Relaxed structures: SrB2C2

In SrB2C2, a fraction x of the Sr atoms was replaced by Ca. Every composition used one cell of 10 atoms with 2 of these sites, and the atoms and the lattice relaxed.

SrB2C2 (I4/mcm), relaxed in PBEsol (GPAW):
{"group": "I4/mcm", "cell": {"a": 5.39, "c": 8.0}, "sites": [["B", "8h", 0.1393, 0.3607, 0.5], ["C", "8h", 0.1586, 0.3414, 0], ["Sr", "4a", 0, 0, 0.25]]}

SrB2C2 (I4/mcm), relaxed in r2SCAN+rVV10 (VASP):
{"group": "I4/mcm", "cell": {"a": 5.396, "c": 8.1}, "sites": [["B", "8h", 0.1395, 0.3605, 0.5], ["C", "8h", 0.1585, 0.3415, 0], ["Sr", "4a", 0, 0, 0.25]]}

SrB2C2 (I4/mcm), relaxed in r2SCANh (VASP):
{"group": "I4/mcm", "cell": {"a": 5.39, "c": 8.157}, "sites": [["B", "8h", 0.1396, 0.3604, 0.5], ["C", "8h", 0.1584, 0.3416, 0], ["Sr", "4a", 0, 0, 0.25]]}

SrB2C2 (I4/mcm), relaxed in AM05 (SIESTA):
{"group": "I4/mcm", "cell": {"a": 5.446, "c": 8.015}, "sites": [["B", "8h", 0.14, 0.36, 0.5], ["C", "8h", 0.1577, 0.3423, 0], ["Sr", "4a", 0, 0, 0.25]]}

SrCaB4C4 (I422), relaxed in PBEsol (GPAW):
{"group": "I422", "cell": {"a": 5.37, "c": 7.661}, "sites": [["B", "8j", 0.1389, 0.3611, 0.25], ["C", "8j", 0.159, 0.341, 0.75], ["Ca", "2a", 0, 0, 0], ["Sr", "2b", 0, 0, 0.5]]}

SrCaB4C4 (I422), relaxed in r2SCAN+rVV10 (VASP):
{"group": "I422", "cell": {"a": 5.375, "c": 7.76}, "sites": [["B", "8j", 0.139, 0.361, 0.25], ["C", "8j", 0.159, 0.341, 0.75], ["Ca", "2a", 0, 0, 0], ["Sr", "2b", 0, 0, 0.5]]}

SrCaB4C4 (I422), relaxed in r2SCANh (VASP):
{"group": "I422", "cell": {"a": 5.369, "c": 7.82}, "sites": [["B", "8j", 0.1391, 0.3609, 0.25], ["C", "8j", 0.1589, 0.3411, 0.75], ["Ca", "2a", 0, 0, 0], ["Sr", "2b", 0, 0, 0.5]]}

SrCaB4C4 (I422), relaxed in AM05 (SIESTA):
{"group": "I422", "cell": {"a": 5.423, "c": 7.668}, "sites": [["B", "8j", 0.1395, 0.3605, 0.25], ["C", "8j", 0.1583, 0.3417, 0.75], ["Ca", "2a", 0, 0, 0], ["Sr", "2b", 0, 0, 0.5]]}

CaB2C2 (I4/mcm), relaxed in HSE06 (VASP):
{"group": "I4/mcm", "cell": {"a": 5.338, "c": 7.439}, "sites": [["B", "8h", 0.1389, 0.3611, 0.5], ["C", "8h", 0.1593, 0.3407, 0], ["Ca", "4a", 0, 0, 0.25]]}

CaB2C2 (I4/mcm), relaxed in PBEsol (GPAW):
{"group": "I4/mcm", "cell": {"a": 5.344, "c": 7.251}, "sites": [["B", "8h", 0.1382, 0.3618, 0.5], ["C", "8h", 0.1598, 0.3402, 0], ["Ca", "4a", 0, 0, 0.25]]}

CaB2C2 (I4/mcm), relaxed in AM05 (SIESTA):
{"group": "I4/mcm", "cell": {"a": 5.394, "c": 7.253}, "sites": [["B", "8h", 0.1388, 0.3612, 0.5], ["C", "8h", 0.1591, 0.3409, 0], ["Ca", "4a", 0, 0, 0.25]]}
